Relaxed structures from a DFT study of F at the asymmetric 52.2° grain boundary (3 -4 0)/(2 -11 10) (Σ75) in CsCl-type NiAl

They can include metastable forms and reference structures, such as a clean host or a free molecule. Learned potentials proposed many of the starting structures, and made any amorphous part.

A form of the boundary (Al155F8Ni155), relaxed in r2SCAN:
318
Lattice="8.5913 0 0.0015 -2.8638 14.3188 -0.0088 0.323 -6.299 31.0464" pbc="T T T"
Al 0 0 0
Al 5.717 0.003 0.007
Al 0.016 14.297 -0.011
Ni 1.427 12.309 0.239
Ni 4.286 12.316 0.248
Ni -1.433 12.327 0.257
Al -0.009 10.316 0.487
Al 2.856 10.314 0.476
Al 5.722 10.318 0.481
Ni -1.44 8.277 0.803
Ni 1.434 8.289 0.805
Ni 4.282 8.289 0.775
Al 0.009 6.291 1.171
Al 2.87 6.282 1.188
Al 5.714 6.287 1.161
Ni 1.444 4.283 1.528
Ni 4.305 4.29 1.529
Ni 7.164 4.317 1.492
Al -0.006 2.281 1.782
Al 2.869 2.282 1.78
Al 5.753 2.289 1.802
Ni 1.451 0.301 2.084
Ni 4.287 0.32 2.131
Ni 7.162 0.307 2.105
Al -0.004 12.609 2.274
Al 2.849 12.632 2.259
Al 5.738 12.632 2.277
Ni -1.447 10.604 2.481
Ni 1.429 10.59 2.469
Ni 4.285 10.615 2.454
Al -0.012 8.614 2.738
Al 2.885 8.572 2.723
Al 5.679 8.589 2.715
Ni 7.144 6.594 3.126
Ni 4.307 6.514 3.188
Ni 1.417 6.577 3.195
Al 0.012 4.57 3.478
Al 2.832 4.571 3.537
Al 5.829 4.564 3.515
Ni 1.434 2.519 3.792
Ni 4.292 2.634 3.784
Ni 7.239 2.574 3.939
Al 0.023 0.559 4.138
Al 2.913 0.61 4.211
Al 5.708 0.598 4.164
Ni 1.389 12.853 4.298
Ni 4.266 12.933 4.283
Al 2.86 10.916 4.444
Ni -1.344 12.919 4.367
Al -0.029 10.794 4.513
Al 5.729 10.937 4.453
Ni -1.579 8.872 4.608
Ni 1.535 8.85 4.613
Ni 4.265 8.878 4.668
Al -0.072 7.06 5.008
Al 2.867 6.803 5.171
Al 5.693 6.906 5.162
Ni 4.438 4.872 5.387
Al 5.744 2.786 5.829
Al 0.041 2.81 5.946
Al 2.886 2.908 5.907
Ni 1.427 0.818 6.176
Al 5.7 -1.172 6.303
Al 8.573 -1.163 6.284
Ni 7.179 0.807 6.276
F -0.173 5.929 6.386
Ni 1.391 11.081 6.407
Ni 4.294 11.223 6.386
Al 2.941 -1.097 6.509
F 1.433 3.85 6.489
Ni -0.041 8.976 6.502
Al 2.842 9.198 6.536
Ni -1.399 11.229 6.501
Al 5.733 9.225 6.574
Ni 4.336 1.002 6.813
F 2.132 6.395 6.781
F -0.855 3.749 7.223
Ni 4.439 3.657 7.502
Al 5.027 5.933 7.593
Al 0.561 6.909 7.775
Ni 6.61 7.738 8.095
Ni 4.136 8.429 8.298
Ni 7.229 -1.121 8.432
Ni 1.5 9.207 8.394
Al -0.842 9.875 8.447
Al 2.958 11.148 8.419
Al 0.123 0.893 8.482
Ni 5.411 10.615 8.491
Ni 0.549 11.845 8.592
Al -1.767 12.519 8.619
Al 4.839 -0.465 8.746
Ni 2.487 0.209 8.717
Ni 6.292 1.538 8.825
Al 3.932 2.119 9.106
Al -0.756 3.578 9.067
Ni 1.592 2.819 9.287
Al 3.067 4.789 9.372
Ni 5.494 4.166 9.556
Al 6.992 6.082 9.713
Ni 0.755 5.472 9.751
Al 2.284 7.477 9.842
Ni 4.634 6.682 9.871
Ni -0.192 8.059 10
Al 5.865 8.852 10.116
Ni 3.448 9.647 10.285
Al 1.051 10.271 10.424
Ni -1.375 10.968 10.501
Al 4.857 11.663 10.514
Ni 5.346 -2.037 10.567
Ni 0.572 -0.635 10.647
Al 2.952 -1.37 10.679
Al 6.813 -0.052 10.711
Ni 4.445 0.57 10.95
Ni -0.315 1.896 10.899
Al 2.067 1.234 11.006
Al 5.929 2.511 11.173
Ni 3.54 3.202 11.331
Al 1.173 3.836 11.433
Ni -1.192 4.485 11.489
Al 5.001 5.183 11.666
Ni 2.634 5.859 11.673
Al 0.223 6.53 11.838
Ni 6.429 7.219 11.869
Al 4.024 7.903 11.974
Ni 1.62 8.54 12.048
Al -0.799 9.24 12.177
Ni 5.386 9.962 12.276
Al 2.981 10.635 12.41
Ni 0.54 11.315 12.523
Al 1.049 -2.312 12.598
Ni 7.26 -1.651 12.67
Al 4.892 -1.037 12.779
Ni 2.523 -0.345 12.876
Al 0.141 0.319 12.901
Ni 6.363 0.932 13.018
Al 3.994 1.605 13.157
Ni 1.632 2.261 13.256
Al -0.767 2.905 13.297
Ni 5.452 3.57 13.412
Al 3.055 4.268 13.525
Ni 0.654 4.904 13.619
Al 6.869 5.599 13.703
Ni 4.473 6.284 13.786
Al 2.093 6.936 13.87
Ni -0.303 7.617 13.972
Al 5.903 8.29 14.064
Ni 3.513 8.962 14.152
Al 1.111 9.629 14.25
Ni -1.286 10.311 14.376
Al 4.918 10.986 14.47
Ni 5.377 -2.671 14.59
Al 2.996 -1.989 14.696
Ni 0.601 -1.322 14.779
Al 6.824 -0.662 14.875
Ni 4.441 -0.005 14.999
Al 2.062 0.664 15.077
Ni -0.314 1.33 15.141
Al 5.897 1.992 15.243
Ni 3.519 2.666 15.349
Al 1.116 3.327 15.441
Ni -1.268 4.001 15.521
Al 4.94 4.674 15.601
Ni 2.537 5.336 15.693
Al 0.159 6.01 15.8
Ni 6.37 6.672 15.901
Al 3.994 7.338 15.966
Ni 1.615 8.007 16.044
Al -0.768 8.664 16.168
Ni 5.455 9.324 16.263
Al 3.06 9.991 16.347
Ni 0.679 10.672 16.452
Al 1.138 -2.984 16.573
Ni 7.341 -2.309 16.667
Al 4.945 -1.627 16.793
Ni 2.543 -0.961 16.891
Al 0.153 -0.288 16.979
Ni 6.359 0.385 17.071
Al 3.963 1.065 17.173
Ni 1.583 1.718 17.257
Al -0.813 2.403 17.34
Ni 5.402 3.098 17.424
Al 3.001 3.734 17.518
Ni 0.603 4.431 17.631
Al 6.822 5.097 17.746
Ni 4.424 5.741 17.787
Al 2.062 6.396 17.885
Ni -0.307 7.07 18.025
Al 5.915 7.683 18.142
Ni 3.533 8.346 18.166
Al 1.164 9.039 18.264
Ni -1.204 9.653 18.372
Al 5.007 10.313 18.444
Ni 5.516 -3.313 18.52
Al 3.075 -2.633 18.633
Ni 0.67 -1.96 18.767
Al 6.855 -1.238 18.866
Ni 4.436 -0.539 18.995
Al 2.032 0.099 19.068
Ni -0.373 0.783 19.173
Al 5.832 1.472 19.204
Ni 3.422 2.143 19.37
Al 1.055 2.818 19.377
Ni 7.248 3.517 19.554
Al 4.883 4.165 19.609
Ni 2.516 4.799 19.712
Al 0.127 5.491 19.87
Al 3.989 6.768 20.036
Ni 6.371 6.106 20.144
Ni 1.611 7.432 20.093
Al -0.757 8.054 20.332
Ni 5.484 8.637 20.396
Al 3.104 9.372 20.364
Al 1.199 -3.661 20.529
Ni 7.431 -2.966 20.542
Ni 0.71 10.039 20.476
Al 5.005 -2.269 20.619
Ni 2.608 -1.645 20.758
Al 0.191 -0.85 20.927
Ni 6.248 -0.058 21.043
Al 3.772 0.525 21.2
Ni 1.422 1.32 21.172
Al -0.936 1.92 21.33
Ni 5.301 2.53 21.292
Ni 0.562 3.835 21.487
Al 2.989 3.213 21.67
Ni 4.464 5.183 21.755
Al 2.124 5.883 21.937
Al 6.812 4.423 21.976
Ni -0.236 6.464 22.218
Ni 3.569 7.793 22.326
Al 1.217 8.467 22.297
Al 7.823 -4.517 22.424
Ni 5.507 -3.844 22.451
Al 3.098 -3.146 22.623
Ni 0.645 -2.614 22.552
Al 6.898 -1.873 22.595
Ni 4.556 -1.205 22.649
Al 5.933 7.109 22.561
Ni -1.173 9.123 22.611
Ni 1.92 -0.427 22.745
Ni -0.554 0.264 22.948
Al 5.495 1.093 23.268
Al 1.029 2.069 23.449
Ni 1.617 4.345 23.54
F 6.91 4.252 23.82
Ni 1.72 7 24.229
F 3.924 1.607 24.262
Ni 7.455 -3.227 24.542
Al 0.323 -1.223 24.469
Al 3.214 -1.196 24.506
Ni 6.097 -0.974 24.54
Al 3.115 9.099 24.534
Ni 4.665 -3.079 24.636
F 4.623 4.152 24.554
Ni 1.762 -3.221 24.657
F 6.229 2.072 24.657
Al 0.356 9.174 24.739
Ni -1.123 7.195 24.766
Al -2.517 9.165 24.759
Ni 4.628 7.183 24.866
Al 3.17 5.094 25.135
Al 6.015 5.191 25.097
Al 0.311 5.216 25.214
Ni 1.618 3.13 25.655
Al 0.363 1.095 25.881
Al 3.189 1.199 25.872
Al 6.128 0.942 26.034
Ni 1.79 -0.876 26.375
Ni 7.635 -0.87 26.435
Ni 4.521 -0.849 26.429
Al 6.085 -2.793 26.529
Al 0.326 -2.935 26.59
Al 3.196 -2.914 26.599
Ni 4.667 -4.852 26.745
Ni 7.4 -4.918 26.676
Ni 1.79 -4.931 26.76
Al 3.143 7.392 26.832
Al 0.348 7.404 26.878
Al 6.033 7.443 26.905
Ni -1.183 5.428 27.104
Ni 1.764 5.368 27.259
Ni 4.622 5.483 27.25
Al 0.227 3.437 27.528
Al 3.223 3.431 27.505
Al 6.044 3.432 27.565
Ni 4.639 1.424 27.848
Ni -1.088 1.407 27.917
Ni 1.748 1.488 27.855
Al 0.377 -0.587 28.328
Al 3.171 -0.57 28.32
Al 6.068 -0.612 28.304
Ni 1.771 -2.613 28.589
Ni 4.627 -2.588 28.573
Ni 7.503 -2.602 28.562
Al 0.318 -4.63 28.765
Al 3.207 -4.63 28.784
Al 6.06 -4.608 28.769
Ni -1.107 7.695 28.937
Ni 1.769 7.682 28.912
Ni 4.605 7.701 28.959
Al 0.302 5.713 29.241
Al 3.186 5.719 29.262
Al 6.062 5.721 29.26
Ni 1.75 3.712 29.514
Ni 4.612 3.718 29.515
Ni -1.108 3.685 29.551
Al 0.342 1.715 29.882
Al 3.186 1.72 29.854
Al 6.047 1.711 29.871
Ni 4.622 -0.287 30.238
Ni 7.496 -0.275 30.24
Ni 1.774 -0.287 30.268
Al 0.334 -2.316 30.562
Al 3.2 -2.312 30.567
Al 6.065 -2.315 30.555
Ni 1.769 -4.314 30.795
Ni 4.629 -4.308 30.803
Ni 7.489 -4.326 30.786

A form of the boundary (Al159F8Ni159), relaxed in r2SCAN:
326
Lattice="8.5913 0 0.006 -2.8638 14.3188 -0.0086 1.6879 -5.8792 31.7556" pbc="T T T"
Al 0 0 0
Al 2.856 0 0.009
Ni -1.416 12.319 0.428
Ni 1.439 12.332 0.411
Ni 4.314 12.326 0.405
Al 0.021 10.316 0.613
Al 2.875 10.324 0.607
Al 5.747 10.315 0.616
Ni -1.412 8.291 0.822
Ni 1.44 8.299 0.832
Ni 4.293 8.301 0.842
Al 0.009 6.296 1.139
Al 2.843 6.29 1.154
Al 5.719 6.297 1.153
Ni 1.421 4.274 1.375
Ni 4.271 4.264 1.404
Ni 7.134 4.28 1.386
Al -0.034 2.271 1.607
Al 2.849 2.268 1.628
Al 5.71 2.259 1.612
Ni 1.389 0.299 1.996
Ni 4.319 0.269 2.025
Ni 7.162 0.261 2.071
Al 0.009 12.607 2.428
Al 2.875 12.611 2.4
Al 5.766 12.606 2.426
Ni -1.4 10.584 2.621
Ni 1.456 10.599 2.62
Ni 4.323 10.611 2.627
Al 0.022 8.581 2.843
Al 2.9 8.585 2.807
Al 5.727 8.582 2.806
Ni 7.208 6.582 3.146
Ni 1.392 6.584 3.23
Ni 4.256 6.578 3.153
Al -0.05 4.583 3.346
Al 2.836 4.577 3.401
Al 5.712 4.574 3.366
Ni 4.298 2.545 3.617
Ni 1.354 2.581 3.591
Ni 7.104 2.565 3.583
Al 2.774 0.585 3.926
Al -0.031 0.539 4.088
Al 5.795 0.518 4.123
Ni 4.347 12.82 4.433
Ni 1.445 12.929 4.476
Al 2.875 10.927 4.615
Al 5.847 10.871 4.642
Ni -1.35 12.924 4.589
Ni -1.489 8.821 4.719
Ni 1.58 8.833 4.714
Al 0.058 10.828 4.655
Ni 4.321 8.874 4.857
Al 5.725 6.88 5.012
Al 2.868 6.821 5.171
Ni 1.268 4.822 5.318
Ni 4.393 4.873 5.355
Ni 7.084 4.888 5.401
Al -0.045 6.901 5.414
Al -0.135 2.879 5.532
Al 2.788 2.999 5.579
Ni 4.116 0.94 5.726
Al 5.653 2.83 5.654
Ni 1.391 0.835 6.013
Ni 0.108 9.083 6.538
Ni 4.334 10.912 6.492
Ni 1.533 11.198 6.619
Al 5.729 12.913 6.584
Al 3.239 -0.985 6.734
Ni 5.981 -1.029 6.727
Ni -1.103 11.309 6.711
Al 2.699 9.195 6.79
Al 6.083 9.14 6.912
F 2.938 6.651 7.01
Al 7.688 0.933 7.218
Ni 0.938 2.857 7.543
Ni 7.011 3.267 7.542
Al 5.993 5.536 7.496
F 5.721 7.4 7.537
Ni 5.393 1.393 7.611
Al 2.287 4.968 7.595
Ni -0.127 5.237 7.595
Al 2.979 1.668 7.696
Ni 4.397 3.752 7.72
Al 0.398 7.437 8.143
F 2.942 8.575 8.421
Al -0.143 10.083 8.576
Al 3.529 11.456 8.613
Ni 5.893 10.824 8.657
Al 1.699 -1.615 8.894
Ni 1.205 12.128 8.879
Ni 7.953 -0.871 8.973
Al 5.613 -0.32 9.137
Al 0.913 1.073 9.29
Ni 3.279 0.23 9.423
F 4.212 6.859 9.407
Ni 7.094 1.701 9.494
Al 4.724 2.342 9.646
Ni 2.414 3.156 9.585
Al -0.028 3.709 9.577
Ni 6.191 4.287 9.69
Al 3.885 5.109 9.806
Ni 1.34 5.76 9.879
Al -1.082 6.286 10.013
Al 2.775 7.781 10.083
Ni 0.253 8.362 10.354
Al 6.474 9.119 10.357
Ni 4.176 9.932 10.637
Al 1.756 10.432 10.606
Ni -0.625 11.075 10.733
Al 5.621 11.823 10.838
Ni 6.107 -1.909 10.921
Al 3.712 -1.303 11.131
Ni 1.353 -0.527 11.126
Al 7.548 0.103 11.238
Ni 5.157 0.692 11.369
Al 2.774 1.483 11.435
Ni 0.376 2.118 11.471
Al 6.584 2.762 11.623
Ni 4.176 3.529 11.69
Al 1.804 4.134 11.741
Ni -0.561 4.745 11.801
Al 5.655 5.455 11.909
Ni 3.207 6.097 12.081
Al 0.856 6.761 12.107
Ni 7.06 7.463 12.165
Al 4.685 8.129 12.266
Ni 2.331 8.758 12.283
Al -0.098 9.454 12.528
Ni 6.111 10.146 12.635
Al 3.713 10.809 12.776
Al 1.806 -2.177 12.94
Ni 1.335 11.434 12.871
Ni 8.021 -1.502 13.043
Al 5.624 -0.87 13.161
Ni 3.235 -0.148 13.25
Al 0.845 0.51 13.317
Ni 7.029 1.141 13.43
Al 4.665 1.846 13.508
Ni 2.275 2.518 13.603
Al -0.106 3.161 13.68
Ni 6.107 3.841 13.764
Al 3.725 4.505 13.881
Ni 1.348 5.163 13.949
Al 7.546 5.827 14.022
Ni 5.17 6.514 14.085
Al 2.775 7.18 14.217
Ni 0.389 7.812 14.304
Al 6.602 8.495 14.412
Ni 4.227 9.159 14.527
Al 1.827 9.808 14.605
Ni -0.571 10.503 14.726
Al 5.633 11.181 14.835
Ni 6.094 -2.472 14.954
Al 3.707 -1.791 15.032
Ni 1.315 -1.115 15.122
Al 7.523 -0.454 15.24
Ni 5.13 0.222 15.332
Al 2.745 0.893 15.43
Ni 0.366 1.552 15.51
Al 6.575 2.219 15.605
Ni 4.189 2.88 15.7
Al 1.802 3.542 15.799
Ni -0.577 4.213 15.867
Al 5.613 4.898 15.954
Ni 3.226 5.56 16.053
Al 0.84 6.221 16.148
Ni 7.049 6.888 16.243
Al 4.671 7.547 16.323
Ni 2.285 8.218 16.421
Al -0.107 8.894 16.513
Ni 6.1 9.554 16.631
Al 3.708 10.231 16.721
Ni 1.321 10.912 16.799
Al 1.783 -2.741 16.918
Ni 7.986 -2.063 17.027
Al 5.588 -1.368 17.148
Ni 3.188 -0.719 17.226
Al 0.814 -0.055 17.341
Ni 7.027 0.628 17.449
Al 4.641 1.26 17.536
Ni 2.245 1.925 17.668
Al -0.131 2.613 17.731
Ni 6.068 3.276 17.804
Al 3.691 3.935 17.872
Ni 1.309 4.599 17.989
Al 7.522 5.278 18.073
Ni 5.14 5.922 18.15
Al 2.751 6.594 18.245
Ni 0.386 7.299 18.323
Al 6.57 7.93 18.436
Ni 4.181 8.588 18.503
Al 1.791 9.309 18.592
Ni -0.606 9.942 18.71
Al 5.609 10.617 18.813
Ni 6.081 -2.994 18.882
Al 3.703 -2.37 18.977
Ni 1.305 -1.706 19.118
Al 7.513 -1.015 19.225
Ni 5.085 -0.319 19.47
Al 2.73 0.311 19.487
Ni 0.355 0.977 19.588
Al 6.559 1.679 19.646
Ni 4.209 2.342 19.672
Al 1.761 2.985 19.844
Ni 7.977 3.695 19.952
Al 5.611 4.305 20.012
Ni 3.239 4.911 20.063
Al 0.831 5.677 20.13
Ni 7.039 6.322 20.282
Al 4.641 6.957 20.318
Ni 2.259 7.748 20.384
Al -0.133 8.337 20.515
Ni 6.062 8.967 20.627
Al 3.703 9.743 20.622
Ni 1.309 10.349 20.832
Al 1.794 -3.383 20.915
Ni 8.041 -2.636 21.02
Al 5.66 -1.993 21.147
Ni 3.239 -1.492 21.116
Al 0.942 -0.68 21.396
Ni 7.163 0.077 21.399
Al 4.641 0.659 21.67
Al 8.497 2.153 21.74
Ni 6.075 2.679 21.874
Al 3.531 3.331 21.947
Ni 1.225 4.153 22.063
Al 2.691 6.098 22.107
Al 7.444 4.73 22.176
Ni 5.001 5.284 22.168
F 3.203 1.581 22.346
Ni 0.321 6.738 22.259
Ni 4.136 8.209 22.33
Al 6.502 7.366 22.463
Al 1.802 8.76 22.616
Ni -0.538 9.311 22.78
Ni 6.211 -3.688 22.874
Al 5.716 10.054 22.859
Al 3.886 -3.017 23.14
Ni 1.523 -2.384 23.096
Al 7.559 -1.644 23.177
F 4.474 -0.135 23.332
Al 7.017 1.002 23.61
Ni 3.018 4.688 24.033
Al 4.436 6.772 24.057
Ni 2.022 7.047 24.142
F 1.694 1.039 24.216
Ni 7.542 3.203 24.158
Al 5.128 3.472 24.158
Ni 0.404 5.173 24.211
Ni 6.478 5.582 24.21
Al 1.422 2.904 24.257
Al -0.273 7.507 24.535
F 4.477 1.789 24.743
Al 1.333 -0.7 24.841
Ni 8.519 -2.869 25.042
Al 4.717 -0.755 24.963
Al 4.177 9.424 25.019
Ni 1.435 9.469 25.026
Ni 5.883 -2.759 25.134
Al 1.686 -4.473 25.169
Ni 7.308 -0.643 25.215
Ni 3.082 -2.472 25.261
Ni 6.025 7.605 25.74
Ni 3.3 7.5 26.027
Al 1.763 5.609 26.099
Al 4.628 5.44 26.174
Al 7.55 5.56 26.221
Al 7.461 1.538 26.339
Ni 0.331 3.551 26.352
Ni 3.023 3.566 26.398
Ni 6.148 3.618 26.435
Al 4.548 1.619 26.582
Al 1.69 1.559 26.741
Ni 3.094 -0.435 26.896
Ni 5.836 -0.393 27.039
Ni 8.904 -0.381 27.034
Al 4.54 -2.487 27.138
Al 1.568 -2.432 27.111
Al 7.357 -2.389 27.098
Ni 8.765 -4.485 27.164
Ni 5.97 -4.489 27.277
Ni 3.068 -4.38 27.321
Al 1.62 7.922 27.63
Al 7.446 7.901 27.665
Al 4.641 7.854 27.827
Ni 3.117 5.894 28.136
Ni 0.312 5.875 28.17
Ni 6.061 5.858 28.162
Al 1.703 3.866 28.387
Al 4.579 3.862 28.352
Al 7.465 3.857 28.407
Ni 6.023 1.856 28.523
Ni 0.208 1.858 28.607
Ni 3.16 1.861 28.6
Al 1.689 -0.143 28.947
Al 4.516 -0.145 28.946
Al 7.393 -0.142 28.91
Ni 3.092 -2.171 29.126
Ni 5.959 -2.16 29.133
Ni 8.816 -2.144 29.132
Al 1.649 -4.166 29.327
Al 7.406 -4.167 29.325
Al 4.541 -4.172 29.353
Ni 0.253 8.178 29.682
Ni 3.097 8.17 29.728
Ni 6.026 8.141 29.757
Al 1.706 6.181 30.141
Al 4.566 6.171 30.125
Al 7.45 6.169 30.146
Ni 3.144 4.176 30.349
Ni 0.281 4.16 30.367
Ni 5.994 4.165 30.378
Al 1.697 2.143 30.6
Al 7.407 2.143 30.614
Al 4.572 2.15 30.599
Ni 3.123 0.138 30.911
Ni 5.975 0.141 30.921
Ni 8.828 0.149 30.931
Al 1.668 -1.875 31.137
Al 4.54 -1.885 31.146
Al 7.394 -1.876 31.14
Ni 3.102 -3.887 31.348
Ni 5.977 -3.893 31.342
Ni 8.832 -3.88 31.325
Al 4.559 8.439 31.744
